Relaxed point defects in SrLaInS3Se (Pnma)

Each is one defect in a periodic cell, named by the atoms that it adds and removes. Nearby atoms may have rearranged, and its site needn't be the most stable one. Unless it was free, the lattice is the bulk crystal's, which may come from another functional.

Se in place of one La atom (In12La11S36Se13Sr12, charge -1), loosely relaxed in r2SCAN+rVV10:
84
Lattice="11.5768 0 0 0 12.2832 0 0 0 14.667" pbc="T T T"
Se 1.64 3.086 0.081
Se 1.654 7.195 0.128
Se 1.647 11.262 0.104
S 5.04 3.08 1.328
S 5.046 7.186 1.327
S 5.019 11.278 1.336
La 7.037 1.036 1.487
La 7.049 5.131 1.47
La 7.043 9.243 1.478
In 10.914 3.071 1.669
In 10.948 7.213 1.704
In 10.925 11.32 1.684
Sr 3.043 9.223 2.348
Sr 3.067 5.126 2.358
Sr 3.005 1.066 2.475
S 8.575 3.106 2.779
S 8.606 7.192 2.788
S 8.592 11.273 2.816
S 0.059 1.059 3.044
S 0.099 5.142 3.065
S 0.099 9.267 3.127
S 5.942 5.157 4.243
S 5.97 1.026 4.257
S 5.936 9.212 4.252
S 2.829 3.116 4.507
S 2.805 7.174 4.548
S 2.84 11.275 4.536
Sr 9.029 1.1 4.948
Sr 8.878 5.158 4.997
Sr 8.917 9.221 4.98
In 5.083 3.091 5.571
In 5.128 7.167 5.646
In 5.183 11.273 5.627
La 1.257 5.002 5.855
La 1.35 9.261 5.919
S 10.753 3.174 6.048
S 10.889 7.212 6.01
S 10.999 11.439 6.067
Se 1.575 0.142 6.597
Se 7.33 3.029 7.226
Se 7.456 7.159 7.208
Se 7.562 11.223 7.165
Se 4.139 0.998 7.437
Se 4.114 5.157 7.478
Se 4.178 9.217 7.465
S 0.738 1.003 8.689
La 10.24 3.095 8.749
S 0.71 5.109 8.679
S 0.704 9.187 8.703
La 10.29 7.141 8.794
La 10.268 11.228 8.858
In 6.436 1.038 9.038
In 6.405 5.102 9.009
In 6.464 9.189 9.006
Sr 2.717 3.076 9.62
Sr 2.711 7.154 9.644
Sr 2.731 11.232 9.586
S 8.732 5.11 10.145
S 8.761 1.022 10.151
S 8.759 9.184 10.177
S 5.673 7.159 10.433
S 5.7 11.252 10.407
S 5.647 3.068 10.455
S 11.459 3.032 11.514
S 11.443 7.148 11.59
S 11.428 11.247 11.586
S 2.955 1.01 11.819
S 2.955 5.119 11.839
S 2.963 9.212 11.83
Sr 8.485 3.065 12.34
Sr 8.488 7.152 12.354
Sr 8.472 11.263 12.359
In 0.63 1.017 12.979
In 0.621 5.078 12.955
In 0.641 9.206 12.989
La 4.466 3.062 13.201
La 4.486 7.167 13.187
La 4.473 11.265 13.194
S 6.469 1.022 13.343
S 6.483 5.115 13.339
S 6.491 9.215 13.342
Se 9.855 1.031 14.461
Se 9.904 5.103 14.515
Se 9.91 9.224 14.557

Se in place of one La atom (In12La11S36Se13Sr12, charge -3), relaxed in r2SCAN+rVV10:
84
Lattice="11.5768 0 0 0 12.2832 0 0 0 14.667" pbc="T T T"
Se 1.65 3.056 0.093
Se 1.662 7.139 0.103
Se 1.652 11.246 0.087
S 5.029 3.032 1.332
S 5.042 7.143 1.303
S 5.053 11.248 1.319
La 7.054 1.012 1.493
La 7.038 5.099 1.473
La 7.049 9.198 1.479
In 10.91 3.032 1.652
In 10.963 7.126 1.681
In 10.928 11.275 1.657
Sr 3.098 5.095 2.384
Sr 3.109 9.177 2.387
Sr 3.031 0.951 2.49
S 8.619 7.161 2.744
S 8.574 3.09 2.77
S 8.595 11.229 2.766
S 0.083 1.022 3.02
S 0.16 5.059 3.036
S 0.142 9.2 3.024
S 5.853 5.107 4.214
S 5.937 9.134 4.235
S 6.081 0.975 4.285
S 2.897 11.183 4.523
S 2.976 3.004 4.585
S 2.754 7.107 4.551
Sr 9.149 1.026 4.925
Sr 8.718 5.233 5.027
Sr 8.892 9.2 5.005
In 5.158 11.23 5.623
In 5.252 2.993 5.706
In 5.066 7.138 5.661
La 1.192 4.887 5.897
La 1.269 9.293 5.854
S 10.468 3.341 6.048
S 10.858 7.163 5.979
S 10.822 11.17 5.982
Se 1.755 1.98 6.411
Se 7.417 7.173 7.219
Se 7.475 11.091 7.177
Se 7.393 3.204 7.276
Se 4.1 5.184 7.491
Se 4.116 9.185 7.488
Se 4.379 0.954 7.594
S 0.693 1.025 8.593
S 0.691 5.135 8.716
La 10.277 7.158 8.747
S 0.707 9.202 8.672
La 10.286 11.244 8.698
La 10.288 3.087 8.779
In 6.401 5.122 9.028
In 6.444 9.226 9.005
In 6.47 1.017 9.092
Sr 2.74 3.028 9.448
Sr 2.696 7.162 9.614
Sr 2.701 11.275 9.585
S 8.767 1.007 10.133
S 8.752 5.134 10.163
S 8.779 9.197 10.151
S 5.668 7.179 10.447
S 5.665 3.103 10.503
S 5.68 11.198 10.501
S 11.438 11.275 11.531
S 11.406 3.066 11.583
S 11.433 7.167 11.571
S 2.962 1.018 11.798
S 2.962 5.1 11.798
S 2.959 9.207 11.824
Sr 8.443 3.068 12.311
Sr 8.477 7.163 12.327
Sr 8.464 11.244 12.306
In 0.637 1.023 12.941
In 0.643 5.103 12.942
In 0.625 9.229 12.934
La 4.451 3.057 13.175
La 4.475 7.148 13.168
La 4.475 11.254 13.18
S 6.471 1.015 13.349
S 6.479 5.112 13.356
S 6.482 9.19 13.362
Se 9.859 1.017 14.445
Se 9.905 5.117 14.51
Se 9.912 9.226 14.495

Se in place of one La atom (In12La11S36Se13Sr12, charge -2, atomic moments summing to 0.7 μB), loosely relaxed in r2SCAN+rVV10:
84
Lattice="11.5768 0 0 0 12.2832 0 0 0 14.667" pbc="T T T"
Se 1.652 3.059 0.093
Se 1.664 7.135 0.109
Se 1.652 11.243 0.078
S 5.027 3.043 1.33
S 5.044 7.14 1.312
S 5.044 11.242 1.32
La 7.044 1.004 1.484
La 7.047 5.091 1.473
La 7.055 9.198 1.469
In 10.922 3.019 1.664
In 10.956 7.125 1.684
In 10.924 11.264 1.659
Sr 3.064 5.096 2.367
Sr 3.087 9.186 2.378
Sr 3.012 0.962 2.47
S 8.586 3.065 2.781
S 8.617 7.15 2.766
S 8.59 11.226 2.774
S 0.065 0.999 3.033
S 0.119 9.193 3.043
S 0.122 5.066 3.075
S 5.898 5.109 4.232
S 5.933 9.146 4.222
S 6.017 1.001 4.268
S 2.863 11.205 4.512
S 2.9 3.014 4.558
S 2.776 7.121 4.553
Sr 9.085 0.989 4.942
Sr 8.846 5.141 4.997
Sr 8.869 9.182 5.012
In 5.124 11.225 5.584
In 5.221 3.039 5.656
In 5.099 7.149 5.652
La 1.263 9.313 5.85
La 1.268 4.973 5.918
S 10.691 3.158 6.026
S 10.88 7.14 5.99
S 10.781 11.157 6.008
Se 1.716 1.895 6.51
Se 7.45 3.144 7.221
Se 7.435 7.161 7.207
Se 7.398 11.194 7.192
Se 4.267 1.015 7.516
Se 4.136 5.15 7.475
Se 4.113 9.175 7.477
S 0.727 1.036 8.625
S 0.697 5.143 8.718
S 0.715 9.214 8.675
La 10.271 11.243 8.716
La 10.275 3.095 8.793
La 10.285 7.181 8.769
In 6.451 1.012 9.047
In 6.432 5.114 9.017
In 6.424 9.226 8.996
Sr 2.733 3.066 9.529
Sr 2.71 7.171 9.623
Sr 2.712 11.27 9.595
S 8.765 1.013 10.13
S 8.754 9.216 10.14
S 8.759 5.139 10.16
S 5.677 7.172 10.427
S 5.683 3.089 10.467
S 5.664 11.232 10.466
S 11.453 11.283 11.517
S 11.426 3.073 11.571
S 11.441 7.175 11.577
S 2.954 1.023 11.811
S 2.959 5.108 11.812
S 2.953 9.213 11.823
Sr 8.462 3.067 12.325
Sr 8.486 7.17 12.332
Sr 8.477 11.258 12.317
In 0.624 9.238 12.945
In 0.629 1.025 12.96
In 0.638 5.111 12.963
La 4.463 3.058 13.179
La 4.481 7.16 13.17
La 4.474 11.258 13.186
S 6.471 1.02 13.34
S 6.485 5.114 13.346
S 6.488 9.202 13.344
Se 9.854 1.019 14.448
Se 9.905 5.111 14.53
Se 9.904 9.229 14.503

Se in place of one In atom (In11La12S36Se13Sr12, charge +1), loosely relaxed in r2SCAN+rVV10:
84
Lattice="11.5768 0 0 0 12.2832 0 0 0 14.667" pbc="T T T"
Se 1.668 3.019 0.068
Se 1.688 7.161 0.135
Se 1.658 11.297 0.071
S 5.049 3.079 1.334
S 5.081 7.166 1.325
S 5.047 11.243 1.334
La 7.03 1.021 1.502
La 7.074 5.116 1.475
La 7.078 9.211 1.478
In 10.936 3.065 1.663
In 10.958 7.16 1.685
In 10.932 11.262 1.666
Sr 3.072 1.022 2.329
Sr 3.112 5.134 2.359
Sr 3.11 9.19 2.367
S 8.613 3.061 2.788
S 8.63 7.162 2.796
S 8.612 11.267 2.789
S 0.115 1.023 3.067
S 0.148 5.098 3.068
S 0.145 9.225 3.065
S 5.904 1.022 4.25
S 5.912 5.119 4.244
S 5.91 9.206 4.242
S 2.816 3.074 4.519
S 2.823 7.159 4.542
S 2.813 11.257 4.522
Sr 8.863 1.02 4.997
Sr 8.865 5.116 5
Sr 8.862 9.21 5.001
In 5.139 3.076 5.653
In 5.155 7.162 5.661
In 5.138 11.252 5.651
La 1.278 1.026 5.843
La 1.28 5.113 5.871
La 1.282 9.209 5.866
S 10.845 3.07 5.984
S 10.857 7.164 6.002
S 10.85 11.256 5.988
Se 7.44 3.076 7.215
Se 7.453 7.165 7.228
Se 7.438 11.256 7.215
Se 4.131 1.02 7.457
Se 4.132 5.117 7.463
Se 4.135 9.211 7.465
S 0.719 1.019 8.639
S 0.701 5.098 8.682
S 0.699 9.231 8.679
La 10.277 3.051 8.771
La 10.28 7.161 8.807
La 10.274 11.277 8.775
In 6.43 1.022 9.012
In 6.434 5.107 9.032
In 6.436 9.218 9.033
Sr 2.712 3.072 9.629
Sr 2.711 7.166 9.646
Sr 2.714 11.253 9.631
S 8.75 1.024 10.146
S 8.776 5.09 10.17
S 8.778 9.234 10.169
S 5.649 3.053 10.44
S 5.68 7.162 10.434
S 5.652 11.274 10.439
S 11.506 2.953 11.61
S 11.462 7.165 11.57
S 11.502 11.373 11.617
S 2.953 5.113 11.843
S 2.953 9.213 11.843
S 2.875 1.02 11.879
Sr 8.497 7.164 12.341
Sr 8.488 11.274 12.349
Sr 8.488 3.053 12.351
Se 0.676 1.016 13.005
In 0.659 5.131 12.994
In 0.662 9.192 13
La 4.5 3.079 13.201
La 4.504 7.162 13.19
La 4.502 11.245 13.201
S 6.51 5.115 13.346
S 6.509 9.212 13.349
S 6.492 1.02 13.358
Se 9.934 1.022 14.47
Se 9.951 5.106 14.518
Se 9.95 9.22 14.52

Sr in place of one S atom (In12La12S35Se12Sr13, charge +2), loosely relaxed in r2SCAN+rVV10:
84
Lattice="11.5768 0 0 0 12.2832 0 0 0 14.667" pbc="T T T"
Se 1.631 3.152 0.11
Se 1.671 11.271 0.104
Se 1.613 7.231 0.153
La 7.311 1.16 1.076
S 5.065 7.247 1.344
S 5.113 11.478 1.33
S 5.142 2.97 1.372
La 7.082 5.185 1.488
La 7.054 9.263 1.497
In 10.931 3.164 1.708
In 10.93 7.22 1.72
In 10.916 11.294 1.65
Sr 2.811 1.131 2.096
Sr 3.091 5.144 2.317
Sr 3.056 9.268 2.319
S 8.566 3.079 2.803
S 8.607 7.258 2.812
S 8.428 11.452 2.865
S 0.037 1.028 3.089
S 0.111 5.177 3.101
S 0.085 9.312 3.106
Sr 5.792 12.148 4.046
S 6.004 5.261 4.152
S 2.756 3.048 4.388
S 5.854 9.263 4.379
S 2.803 7.221 4.469
S 3.003 11.299 4.598
Sr 9.115 1.191 5.009
Sr 8.924 5.166 4.997
Sr 8.866 9.269 5.028
In 5.393 2.964 5.269
In 5.115 7.061 5.636
La 1.396 5.132 5.843
La 1.365 1.071 5.87
La 1.235 9.225 5.851
S 10.971 3.144 6.01
S 10.866 7.187 5.996
S 10.871 11.316 6.009
In 4.808 10.773 6.558
Se 7.36 11.509 6.896
Se 7.664 3.152 7.282
Se 4.247 4.912 7.326
Se 7.394 7.329 7.275
Se 4.065 0.838 7.564
Se 3.931 8.729 7.652
S 0.75 5.157 8.641
S 0.715 1.048 8.662
S 0.665 9.231 8.656
La 10.324 3.11 8.806
La 10.275 7.171 8.782
La 10.295 11.296 8.79
In 6.492 1.091 8.943
In 6.461 5.036 8.962
In 6.443 8.971 9.306
Sr 2.718 3.095 9.654
Sr 2.598 11.25 9.738
Sr 2.539 7.123 9.856
S 8.766 1.016 10.128
S 8.762 5.176 10.164
S 8.797 9.227 10.177
S 5.65 11.171 10.279
S 5.66 3.051 10.412
S 5.598 6.986 10.511
S 11.453 3.107 11.573
S 11.43 7.208 11.604
S 11.475 11.267 11.564
S 3.009 1.037 11.845
S 2.95 5.101 11.933
S 2.98 9.222 11.897
Sr 8.49 3.124 12.253
Sr 8.533 11.26 12.307
Sr 8.487 7.164 12.367
In 0.677 1.058 12.892
In 0.599 5.155 12.988
In 0.64 9.238 13.009
S 6.521 1.024 13.123
La 4.534 11.26 13.141
La 4.509 3.081 13.199
La 4.485 7.174 13.245
S 6.484 5.11 13.383
S 6.511 9.234 13.368
Se 9.994 1.063 14.467
Se 9.901 5.153 14.554
Se 9.889 9.333 14.594

Sr in place of one S atom (In12La12S35Se12Sr13, charge +4), relaxed in r2SCAN+rVV10:
84
Lattice="11.5768 0 0 0 12.2832 0 0 0 14.667" pbc="T T T"
Se 1.637 3.166 0.079
Se 1.639 11.163 0.081
Se 1.601 7.163 0.163
La 7.369 1.026 1.034
S 5.133 2.833 1.445
S 5.075 7.165 1.388
S 5.134 11.498 1.444
La 7.057 5.096 1.514
La 7.057 9.235 1.515
In 10.872 3.113 1.68
In 10.926 7.164 1.722
In 10.874 11.219 1.68
Sr 2.669 1.025 1.901
Sr 3.076 5.097 2.307
Sr 3.078 9.235 2.309
S 8.597 7.166 2.821
S 8.457 2.95 2.864
S 8.459 11.384 2.859
S 0.048 1.023 3.095
S 0.103 5.08 3.124
S 0.105 9.25 3.123
Sr 5.395 1.025 4.006
S 5.932 5.118 4.287
S 5.926 9.213 4.285
S 3.07 2.973 4.488
S 2.832 7.166 4.5
S 3.073 11.364 4.488
Sr 9.186 1.026 4.967
Sr 8.924 5.102 4.992
Sr 8.921 9.231 4.991
In 5.165 7.166 5.579
La 1.312 9.212 5.849
La 1.383 1.025 5.864
La 1.313 5.123 5.851
S 10.962 3.073 6.005
S 10.89 7.167 5.985
S 10.961 11.259 6.005
In 5.042 3.562 6.11
In 5.045 10.772 6.109
Se 7.459 2.954 6.982
Se 7.456 11.41 6.963
Se 4.272 1.032 7.263
Se 7.348 7.176 7.275
Se 4.033 5.312 7.635
Se 4.03 9.028 7.635
S 0.794 1.023 8.633
S 0.708 5.134 8.64
S 0.707 9.197 8.639
La 10.338 3.07 8.788
La 10.286 7.165 8.771
La 10.337 11.259 8.788
In 6.496 1.024 8.973
In 6.443 5.208 9.162
In 6.435 9.112 9.176
Sr 2.665 3.1 9.716
Sr 2.664 11.232 9.717
Sr 2.553 7.166 9.854
S 8.79 1.022 10.083
S 8.78 5.114 10.123
S 8.778 9.216 10.123
S 5.65 3.08 10.326
S 5.65 11.249 10.324
S 5.626 7.159 10.556
S 11.471 3.098 11.536
S 11.47 11.231 11.535
S 11.403 7.166 11.599
S 3.022 1.024 11.852
S 2.975 5.108 11.917
S 2.977 9.222 11.917
Sr 8.513 3.098 12.266
Sr 8.514 11.233 12.267
Sr 8.451 7.166 12.355
In 0.674 1.022 12.83
In 0.619 5.14 12.992
In 0.621 9.189 12.992
S 6.518 1.024 13.095
La 4.518 3.077 13.211
La 4.517 11.256 13.211
La 4.473 7.165 13.276
S 6.487 5.085 13.403
S 6.487 9.246 13.403
Se 10.045 1.029 14.452
Se 9.879 5.072 14.589
Se 9.881 9.266 14.586

Sr in place of one S atom (In12La12S35Se12Sr13, charge +3, atomic moments summing to 0.5 μB), relaxed in r2SCAN+rVV10:
84
Lattice="11.5768 0 0 0 12.2832 0 0 0 14.667" pbc="T T T"
Se 1.637 3.154 0.102
Se 1.672 11.249 0.094
Se 1.612 7.216 0.156
La 7.331 1.124 1.038
S 5.117 11.481 1.334
S 5.156 2.922 1.404
S 5.073 7.225 1.36
La 7.077 5.159 1.49
La 7.056 9.261 1.505
In 10.924 11.276 1.645
In 10.921 3.145 1.695
In 10.935 7.205 1.721
Sr 2.797 1.109 2.046
Sr 3.092 5.131 2.309
Sr 3.062 9.262 2.318
S 8.538 3.04 2.815
S 8.607 7.234 2.815
S 8.427 11.455 2.861
S 0.061 1.022 3.087
S 0.119 5.144 3.108
S 0.087 9.3 3.113
Sr 5.77 0.024 4.04
S 5.987 5.234 4.196
S 5.87 9.328 4.339
S 2.866 3.01 4.423
S 2.818 7.205 4.475
S 3.022 11.31 4.598
Sr 9.198 1.146 4.965
Sr 8.939 5.148 4.981
Sr 8.872 9.273 5.016
In 5.201 3.249 5.635
In 5.148 7.157 5.584
La 1.371 5.132 5.847
La 1.25 9.213 5.848
La 1.37 1.05 5.882
S 10.98 3.126 6.007
S 10.872 7.179 5.987
S 10.892 11.295 6.019
In 4.816 10.813 6.524
Se 7.346 11.564 6.854
Se 7.569 3.135 7.199
Se 7.376 7.323 7.262
Se 4.166 5.031 7.43
Se 4.095 0.92 7.513
Se 3.952 8.775 7.651
S 0.731 5.145 8.637
S 0.675 9.218 8.649
S 0.719 1.037 8.657
La 10.319 3.095 8.788
La 10.278 7.17 8.773
La 10.303 11.279 8.795
In 6.484 1.063 8.98
In 6.463 5.055 9
In 6.433 8.974 9.293
Sr 2.685 3.088 9.688
Sr 2.602 11.243 9.732
Sr 2.535 7.122 9.858
S 8.771 1.017 10.107
S 8.765 5.152 10.136
S 8.789 9.22 10.162
S 5.636 11.176 10.263
S 5.654 3.051 10.398
S 5.604 6.995 10.519
S 11.461 3.101 11.551
S 11.418 7.191 11.6
S 11.48 11.253 11.554
S 3.019 1.027 11.842
S 2.956 5.096 11.933
S 2.982 9.212 11.895
Sr 8.5 3.114 12.249
Sr 8.54 11.246 12.3
Sr 8.476 7.155 12.361
In 0.686 1.048 12.87
In 0.603 5.146 12.984
In 0.639 9.217 13.002
S 6.522 1.014 13.092
La 4.53 11.249 13.146
La 4.513 3.073 13.208
La 4.484 7.164 13.254
S 6.489 5.093 13.387
S 6.507 9.23 13.372
Se 10.021 1.057 14.458
Se 9.902 5.129 14.566
Se 9.891 9.321 14.593

Sr in place of one S atom (In12La12S35Se12Sr13, charge +1, atomic moments summing to 0.6 μB), relaxed in r2SCAN+rVV10:
84
Lattice="11.5768 0 0 0 12.2832 0 0 0 14.667" pbc="T T T"
Se 1.635 3.123 0.11
Se 1.614 7.219 0.143
Se 1.676 11.269 0.106
La 7.268 1.136 1.128
S 5.059 7.212 1.307
S 5.126 2.981 1.36
S 5.117 11.456 1.354
La 7.075 5.168 1.488
La 7.068 9.226 1.493
In 10.933 3.148 1.697
In 10.96 7.199 1.719
In 10.921 11.287 1.655
Sr 2.846 1.104 2.146
Sr 3.086 5.134 2.303
Sr 3.088 9.266 2.34
S 8.567 3.076 2.795
S 8.644 7.221 2.779
S 8.453 11.424 2.854
S 0.045 1.035 3.074
S 0.122 5.151 3.094
S 0.101 9.297 3.083
S 6.008 5.231 4.159
S 5.952 9.109 4.21
Sr 5.817 11.935 4.172
S 2.765 3.067 4.392
S 2.792 7.199 4.432
S 2.947 11.319 4.574
Sr 9.141 1.179 4.985
Sr 8.935 5.162 4.982
Sr 8.881 9.256 5.009
In 5.401 2.903 5.223
In 5.121 7.097 5.596
La 1.266 9.233 5.838
La 1.378 1.067 5.864
La 1.401 5.137 5.856
S 10.97 3.147 6.004
S 10.87 7.181 5.99
S 10.91 11.305 5.963
In 4.795 10.955 6.824
Se 7.554 11.609 6.97
Se 7.645 3.228 7.269
Se 4.231 4.979 7.339
Se 7.408 7.388 7.273
Se 3.884 8.721 7.589
Se 3.99 1.036 7.685
S 0.726 5.16 8.649
S 0.669 1.049 8.658
S 0.64 9.242 8.652
La 10.244 11.309 8.736
La 10.3 3.115 8.796
La 10.265 7.184 8.776
In 6.509 1.127 8.937
In 6.441 5.04 8.965
In 6.459 8.968 9.291
Sr 2.676 3.111 9.685
Sr 2.546 7.129 9.823
Sr 2.526 11.269 9.765
S 8.76 1.033 10.159
S 8.755 5.186 10.172
S 8.799 9.235 10.202
S 5.587 11.154 10.2
S 5.657 3.066 10.433
S 5.597 6.998 10.503
S 11.453 3.098 11.572
S 11.429 7.202 11.599
S 11.464 11.276 11.563
S 3.004 1.038 11.861
S 2.948 5.109 11.932
S 2.971 9.222 11.893
Sr 8.487 3.127 12.266
Sr 8.542 11.267 12.32
Sr 8.493 7.167 12.372
In 0.668 1.049 12.914
In 0.598 5.147 12.984
In 0.631 9.236 12.996
S 6.511 1.013 13.147
La 4.51 3.084 13.199
La 4.487 7.174 13.228
La 4.523 11.256 13.153
S 6.5 9.24 13.345
S 6.489 5.113 13.377
Se 9.969 1.052 14.476
Se 9.908 5.129 14.539
Se 9.9 9.324 14.573

Sr in place of one Se atom (In12La12S36Se11Sr13, charge +2), loosely relaxed in r2SCAN+rVV10:
84
Lattice="11.5768 0 0 0 12.2832 0 0 0 14.667" pbc="T T T"
Se 1.65 3.078 0.157
Se 1.639 7.159 0.162
Se 1.654 11.244 0.172
S 5.062 7.132 1.192
S 5.059 3.1 1.34
La 7.102 5.121 1.371
La 7.11 9.189 1.371
S 5.081 11.25 1.411
La 7.057 1.049 1.498
In 10.886 3.128 1.642
In 10.876 11.208 1.667
In 11.035 7.145 1.75
Sr 3.094 5.123 2.345
Sr 3.08 9.188 2.34
Sr 3.089 1.029 2.37
S 8.7 7.136 2.694
S 8.586 3.101 2.803
S 8.537 11.253 2.834
S 0.062 1.031 2.952
S 0.165 5.066 3.131
S 0.131 9.237 3.123
S 5.977 8.682 3.956
S 5.949 5.424 4.094
S 5.851 1.262 4.276
S 2.763 7.157 4.561
S 2.778 11.337 4.658
S 2.856 2.953 4.769
Sr 8.898 9.115 4.903
Sr 8.715 1.04 5.043
Sr 8.872 5.172 4.958
In 5.453 10.731 5.087
In 5.33 3.502 5.331
La 0.936 0.984 5.588
In 5.005 7.17 5.832
La 1.246 5.098 5.891
La 1.263 9.242 5.887
S 10.706 3.102 6.038
S 10.845 7.158 6.023
S 10.669 11.201 6.036
Sr 4.619 0.653 6.806
Se 7.276 3.049 7.245
Se 7.414 7.24 7.175
Se 4.114 5.081 7.451
Se 4.089 9.233 7.506
Se 7.441 11.598 7.488
S 1.076 1.014 8.439
S 0.678 5.146 8.679
S 0.646 9.2 8.677
La 10.338 3.084 8.839
La 10.216 7.178 8.8
La 10.293 11.278 8.846
In 6.426 5.106 9.005
In 6.401 9.267 9.022
In 6.765 0.998 9.5
Sr 2.668 7.186 9.679
Sr 2.533 3.148 9.85
Sr 2.475 11.159 9.907
S 8.738 5.058 10.131
S 8.718 9.279 10.15
S 5.509 2.992 10.322
S 9.021 1.067 10.425
S 5.661 7.158 10.373
S 5.434 11.322 10.364
S 11.518 3.077 11.58
S 11.434 7.174 11.578
S 11.489 11.26 11.6
S 2.958 1.024 11.922
S 2.985 5.143 11.888
S 2.974 9.177 11.928
Sr 8.49 7.171 12.305
Sr 8.603 3.109 12.48
Sr 8.587 11.241 12.475
In 0.658 5.145 12.994
In 0.643 9.19 13.016
In 0.663 1.024 13.074
La 4.551 7.156 13.133
La 4.506 3.064 13.226
S 6.512 1.019 13.343
S 6.531 5.08 13.256
S 6.507 9.255 13.263
La 4.485 11.268 13.262
Se 9.906 1.025 14.538
Se 9.948 5.127 14.519
Se 9.934 9.227 14.539

Sr in place of one Se atom (In12La12S36Se11Sr13, charge +4), loosely relaxed in r2SCAN+rVV10:
84
Lattice="11.5768 0 0 0 12.2832 0 0 0 14.667" pbc="T T T"
Se 1.655 3.087 0.157
Se 1.662 7.159 0.179
Se 1.655 11.233 0.156
S 5.114 7.162 1.288
La 7.081 1.02 1.446
S 5.083 3.081 1.378
La 7.137 5.122 1.366
La 7.135 9.202 1.36
S 5.081 11.244 1.383
In 10.877 3.137 1.616
In 10.875 11.184 1.617
In 11.052 7.16 1.768
Sr 3.101 1.022 2.342
Sr 3.092 5.131 2.325
Sr 3.088 9.191 2.319
S 8.698 7.161 2.718
S 8.576 3.074 2.82
S 8.573 11.25 2.822
S 0.072 1.018 2.887
S 0.153 5.059 3.151
S 0.15 9.262 3.153
S 5.957 5.389 4.088
S 5.964 8.935 4.085
S 5.797 1.023 4.285
S 2.79 7.165 4.563
S 2.924 2.909 4.823
S 2.923 11.419 4.818
Sr 8.9 5.187 4.928
Sr 8.906 9.135 4.925
Sr 8.69 1.023 5.023
In 5.386 3.441 5.314
In 5.397 10.892 5.297
La 0.833 1.026 5.499
In 5.033 7.164 5.799
La 1.265 5.104 5.905
La 1.266 9.225 5.903
S 10.859 7.162 6.024
S 10.671 3.115 6.073
S 10.673 11.213 6.066
Sr 4.184 1.002 7.025
Se 7.196 2.946 7.22
Se 7.392 7.172 7.184
Se 7.196 11.402 7.221
Se 4.104 5.055 7.442
Se 4.105 9.29 7.439
S 1.329 1.02 8.324
S 0.691 5.153 8.686
S 0.693 9.174 8.683
La 10.23 7.166 8.799
La 10.383 3.095 8.877
La 10.379 11.226 8.872
In 6.38 5.125 9.011
In 6.378 9.212 9.011
In 6.682 1.026 9.39
Sr 2.69 7.165 9.707
Sr 2.509 3.192 9.94
Sr 2.503 11.135 9.943
S 8.713 5.034 10.085
S 8.711 9.293 10.087
S 8.955 1.019 10.257
S 5.474 3.009 10.311
S 5.469 11.327 10.309
S 5.667 7.167 10.409
S 11.508 3.045 11.577
S 11.451 7.162 11.576
S 11.506 11.278 11.577
S 2.966 1.021 11.937
S 2.982 5.175 11.945
S 2.984 9.153 11.946
Sr 8.497 7.163 12.288
Sr 8.602 3.082 12.44
Sr 8.599 11.247 12.442
In 0.651 5.14 13.019
In 0.651 9.181 13.019
In 0.68 1.019 13.102
La 4.569 7.164 13.207
S 6.519 1.025 13.303
La 4.503 3.068 13.25
S 6.538 5.073 13.255
S 6.54 9.252 13.252
La 4.51 11.258 13.252
Se 9.896 1.023 14.506
Se 9.942 5.119 14.531
Se 9.939 9.21 14.527

Sr in place of one Se atom (In12La12S36Se11Sr13, charge -2), loosely relaxed in r2SCAN+rVV10:
84
Lattice="11.5768 0 0 0 12.2832 0 0 0 14.667" pbc="T T T"
Se 1.666 3.096 0.126
Se 1.667 11.227 0.127
Se 1.657 7.165 0.165
S 5.058 3.11 1.317
S 5.061 7.163 1.299
S 5.058 11.214 1.316
La 7.066 1.02 1.526
La 7.086 5.112 1.466
La 7.083 9.211 1.47
In 10.873 3.147 1.593
In 10.871 11.185 1.594
In 11.029 7.162 1.736
Sr 3.175 1.019 2.378
Sr 3.111 5.101 2.386
Sr 3.113 9.224 2.392
S 8.688 7.161 2.717
S 0.129 1.023 2.753
S 8.618 3.063 2.836
S 8.616 11.26 2.839
S 0.152 5.096 3.096
S 0.148 9.232 3.096
S 5.878 1.019 4.081
S 5.959 5.369 4.135
S 5.944 8.976 4.145
S 2.787 7.159 4.547
S 2.728 3.003 4.583
S 2.73 11.326 4.597
Sr 8.918 5.187 4.971
Sr 8.915 9.134 4.97
Sr 8.542 1.018 5.213
La 0.843 1.023 5.398
In 5.468 3.421 5.618
In 5.458 10.915 5.653
In 5.057 7.164 5.788
La 1.304 5.073 5.904
La 1.304 9.248 5.9
S 10.758 3.109 5.97
S 10.884 7.161 6.014
S 10.76 11.218 5.97
Sr 3.965 1.04 6.59
Se 7.396 7.159 7.238
Se 7.818 3.457 7.283
Se 7.82 10.86 7.286
Se 3.983 5.209 7.596
Se 3.991 9.091 7.59
S 1.29 1.025 8.304
S 0.671 5.145 8.696
S 0.673 9.186 8.693
La 10.34 3.075 8.821
La 10.206 7.167 8.79
La 10.34 11.252 8.819
In 6.308 1.02 8.917
In 6.44 5.115 9.06
In 6.442 9.205 9.063
Sr 2.663 7.163 9.714
Sr 2.648 3.196 9.827
Sr 2.651 11.136 9.824
S 8.737 1.02 10.054
S 8.805 5.115 10.218
S 8.804 9.215 10.224
S 5.627 3.17 10.518
S 5.69 7.162 10.469
S 5.622 11.152 10.513
S 11.5 3.034 11.557
S 11.456 7.162 11.597
S 11.504 11.29 11.556
S 2.969 1.023 11.888
S 2.955 5.167 11.936
S 2.955 9.165 11.934
Sr 8.465 3.041 12.289
Sr 8.507 7.166 12.348
Sr 8.466 11.29 12.294
In 0.631 5.111 12.999
In 0.632 9.21 13.001
In 0.659 1.019 13.052
La 4.521 3.083 13.2
La 4.555 7.167 13.207
La 4.52 11.249 13.2
S 6.485 1.024 13.363
S 6.543 5.124 13.36
S 6.543 9.208 13.364
Se 9.856 1.028 14.419
Se 9.91 5.095 14.499
Se 9.91 9.241 14.501
